Relaxed crystal structures

LaTiAs2 (P21/m), relaxed in r2SCAN+rVV10:
{"group": "P2_1/m", "cell": {"a": 4.246, "b": 4.164, "c": 11.073, "beta": 94.2}, "sites": [["La", "2e", 0.2211, 0.25, 0.3618], ["Ti", "2e", 0.3805, 0.25, 0.8802], ["As", "2e", 0.243, 0.25, 0.0978], ["As", "2e", 0.2808, 0.25, 0.6439]]}

LaTiAs2 (Pnma), relaxed in r2SCAN+rVV10:
{"group": "Pnma", "cell": {"a": 6.913, "b": 4.103, "c": 12.945}, "sites": [["La", "4c", 0.0968, 0.25, 0.1405], ["Ti", "4c", 0.4162, 0.25, 0.8945], ["As", "4c", 0.1572, 0.25, 0.7556], ["As", "4c", 0.7222, 0.25, 1.0143]]}

LaTiAs2 (R-3m), relaxed in r2SCAN+rVV10:
{"group": "R-3m", "cell": {"a": 3.972, "c": 19.701}, "sites": [["La", "3a", 0, 0, 0], ["Ti", "3b", 0, 0, 0.5], ["As", "6c", 0, 0, 0.2353]]}

LaTiAs2 (P3), relaxed in r2SCAN+rVV10:
{"group": "P3", "cell": {"a": 7.411, "c": 40.602}, "sites": [["As", "3d", 0.4959, 0.0058, 0.997], ["Ti", "1c", "2/3", "1/3", 0.0336], ["Ti", "3d", 0.1763, 0.3467, 0.0335], ["As", "1b", "1/3", "2/3", 0.0713], ["As", "3d", 0.327, 0.1628, 0.0702], ["Ti", "1c", "2/3", "1/3", 0.1081], ["Ti", "3d", 0.1657, 0.3312, 0.1094], ["As", "1a", 0, 0, 0.1436], ["As", "3d", 0.5007, 0.0013, 0.1433], ["Ti", "1b", "1/3", "2/3", 0.1777], ["Ti", "3d", 0.3317, 0.1658, 0.1778], ["As", "1c", "2/3", "1/3", 0.2157], ["As", "3d", 0.167, 0.3339, 0.2164], ["Ti", "1b", "1/3", "2/3", 0.2548], ["Ti", "3d", 0.3454, 0.1727, 0.2545], ["As", "1a", 0, 0, 0.2842], ["As", "3d", 0.4967, -0.0068, 0.2909], ["Ti", "1c", "2/3", "1/3", 0.3248], ["Ti", "3d", 0.1473, 0.2954, 0.3229], ["As", "3d", 0.8343, 0.6669, 0.3612], ["La", "1a", 0, 0, 0.4154], ["La", "1c", "2/3", "1/3", 0.4169], ["As", "3d", 0.3326, 0.0098, 0.4583], ["La", "3d", 0.6627, -0.0042, 0.5013], ["As", "1a", 0, 0, 0.5475], ["As", "1b", "1/3", "2/3", 0.5476], ["As", "1c", "2/3", "1/3", 0.5475], ["La", "3d", 0.3334, 0.0013, 0.5908], ["As", "3d", 0.6664, -0.0003, 0.6368], ["La", "1a", 0, 0, 0.6801], ["La", "1b", "1/3", "2/3", 0.6801], ["La", "1c", "2/3", "1/3", 0.6801], ["As", "3d", 0.3335, 0, 0.7262], ["La", "3d", 0.6672, -0.0001, 0.7693], ["As", "1a", 0, 0, 0.8156], ["As", "1b", "1/3", "2/3", 0.8156], ["As", "1c", "2/3", "1/3", 0.8155], ["La", "3d", 0.3346, 0.0002, 0.8584], ["As", "3d", 0.6789, -0.0023, 0.9051], ["La", "1a", 0, 0, 0.9505], ["La", "1b", "1/3", "2/3", 0.9479], ["La", "1c", "2/3", "1/3", 0.9447]]}

La12Ti12As25 (P3), no spin, relaxed in r2SCAN+rVV10:
{"group": "P3", "cell": {"a": 7.442, "c": 24.126}, "sites": [["As", "1a", 0, 0, 0.002], ["As", "3d", 0.4977, 0.0051, -0.0186], ["Ti", "1c", "2/3", "1/3", 0.0445], ["Ti", "3d", 0.1789, 0.3527, 0.043], ["As", "1b", "1/3", "2/3", 0.1097], ["As", "3d", 0.3343, 0.167, 0.1069], ["Ti", "1c", "2/3", "1/3", 0.1708], ["Ti", "3d", 0.1646, 0.3292, 0.1706], ["As", "1a", 0, 0, 0.2288], ["As", "3d", 0.5001, -0.0003, 0.2294], ["Ti", "1b", "1/3", "2/3", 0.289], ["Ti", "3d", 0.3242, 0.1613, 0.2893], ["As", "1c", "2/3", "1/3", 0.3399], ["As", "3d", 0.1732, 0.3391, 0.3528], ["La", "1a", 0, 0, 0.4377], ["La", "1b", "1/3", "2/3", 0.4436], ["La", "1c", "2/3", "1/3", 0.4553], ["As", "3d", 0.3276, -0.0038, 0.5179], ["La", "3d", 0.6669, -0.0006, 0.5946], ["As", "1a", 0, 0, 0.6681], ["As", "1b", "1/3", "2/3", 0.6685], ["As", "1c", "2/3", "1/3", 0.6686], ["La", "3d", 0.3343, 0.0002, 0.7423], ["As", "3d", 0.6657, -0.0016, 0.8188], ["La", "1a", 0, 0, 0.8848], ["La", "1b", "1/3", "2/3", 0.8965], ["La", "1c", "2/3", "1/3", 0.8917]]}

LaTiAs2 (Pbcm), relaxed in r2SCAN+rVV10:
{"group": "Pbcm", "cell": {"a": 49.622, "b": 6.209, "c": 6.106}, "sites": [["Ti", "4c", 0.0185, 0.25, 0], ["Ti", "4c", 0.9446, 0.25, 0], ["Ti", "4c", 0.0924, 0.25, 0], ["Ti", "4c", 0.871, 0.25, 0], ["Ti", "4c", 0.1663, 0.25, 0], ["As", "4d", 0.0184, 0.5856, 0.25], ["As", "4d", 0.0554, 0.0855, 0.25], ["As", "4d", 0.0919, 0.585, 0.25], ["As", "4d", 0.1294, 0.0865, 0.25], ["As", "4d", 0.164, 0.5799, 0.25], ["As", "4d", 0.2097, 0.043, 0.25], ["La", "4d", 0.2225, 0.5186, 0.25], ["La", "4d", 0.2833, 0.0047, 0.25], ["As", "4d", 0.2825, 0.5054, 0.25], ["As", "4d", 0.3438, 0.001, 0.25], ["La", "4d", 0.3453, 0.5006, 0.25], ["La", "4d", 0.407, 0.0001, 0.25], ["As", "4d", 0.4066, 0.5002, 0.25], ["As", "4d", 0.4688, 0, 0.25], ["La", "4d", 0.469, 0.5001, 0.25]]}

LaTiAs2 (Cmcm), relaxed in r2SCAN+rVV10:
{"group": "Cmcm", "cell": {"a": 4.069, "b": 15.428, "c": 5.94}, "sites": [["Ti", "4a", 0, 0, 0], ["As", "4c", 0, 0.1447, 0.25], ["As", "4c", 0, 0.4416, 0.25], ["La", "4c", 0, 0.7999, 0.25]]}

LaTiAs2 (P-3m1), relaxed in r2SCAN+rVV10:
{"group": "P-3m1", "cell": {"a": 3.96, "c": 6.877}, "sites": [["Ti", "1a", 0, 0, 0], ["La", "1b", 0, 0, 0.5], ["As", "2d", "1/3", "2/3", 0.2044]]}

LaTiAs2 (P2/m), relaxed in r2SCAN+rVV10:
{"group": "P2/m", "cell": {"a": 6.958, "b": 4.041, "c": 9.816, "beta": 96.11}, "sites": [["Ti", "1a", 0, 0, 0], ["La", "1e", 0.5, 0.5, 0], ["Ti", "2n", 0.2121, 0.5, 0.3086], ["La", "2m", 0.7309, 0, 0.3524], ["As", "2m", 0.3244, 0, 0.1796], ["As", "2n", 0.8874, 0.5, 0.1503], ["As", "1f", 0, 0.5, 0.5], ["As", "1h", 0.5, 0.5, 0.5]]}

LaTiAs2 (P4/nmm), relaxed in r2SCAN+rVV10:
{"group": "P4/nmm", "origin": 2, "cell": {"a": 4.703, "c": 8.802}, "sites": [["As", "2a", 0.75, 0.25, 0], ["Ti", "2c", 0.25, 0.25, 0.0845], ["As", "2c", 0.25, 0.25, 0.3582], ["La", "2c", 0.25, 0.25, 0.694]]}

LaTiAs2 (C2/m), relaxed in r2SCAN+rVV10:
{"group": "C2/m", "cell": {"a": 13.636, "b": 4.115, "c": 6.903, "beta": 108.48}, "sites": [["As", "2a", 0, 0, 0], ["As", "2c", 0, 0, 0.5], ["Ti", "4i", 0.1447, 0, 0.3489], ["La", "4i", 0.6092, 0, 0.8162], ["As", "4i", 0.7345, 0, 0.2681]]}

LaTiAs2 (Pbcm), no spin, relaxed in r2SCAN+rVV10:
{"group": "Pbcm", "cell": {"a": 29.988, "b": 6.197, "c": 6.083}, "sites": [["Ti", "4c", 0.031, 0.25, 0], ["Ti", "4c", 0.9082, 0.25, 0], ["Ti", "4c", 0.1538, 0.25, 0], ["As", "4d", 0.0301, 0.5858, 0.25], ["As", "4d", 0.0924, 0.0872, 0.25], ["As", "4d", 0.15, 0.5809, 0.25], ["As", "4d", 0.2251, 0.0426, 0.25], ["La", "4d", 0.247, 0.5181, 0.25], ["La", "4d", 0.3476, 0.005, 0.25], ["As", "4d", 0.346, 0.5055, 0.25], ["As", "4d", 0.4477, 0.0012, 0.25], ["La", "4d", 0.4496, 0.5011, 0.25]]}

LaTiAs2 (Fd-3m), relaxed in r2SCAN+rVV10:
{"group": "Fd-3m", "origin": 2, "cell": {"a": 11.276}, "sites": [["La", "16c", 0, 0, 0], ["Ti", "16d", 0.5, 0.5, 0.5], ["As", "32e", 0.265, 0.265, 0.265]]}
